Relaxed crystal structures

Cu2CdGeSeS3 (Cm), relaxed in HSE06:
{"group": "Cm", "cell": {"a": 7.913, "b": 7.885, "c": 6.629, "beta": 126.12}, "sites": [["Cu", "4b", 0, 0.2359, 0], ["Cd", "2a", 0.4916, 0, 0.4798], ["Ge", "2a", 0.9845, 0, 0.4837], ["Se", "2a", 0.3538, 0, 0.7578], ["S", "2a", 0.8899, 0, 0.7429], ["S", "4b", 0.3597, 0.2753, 0.2251]]}
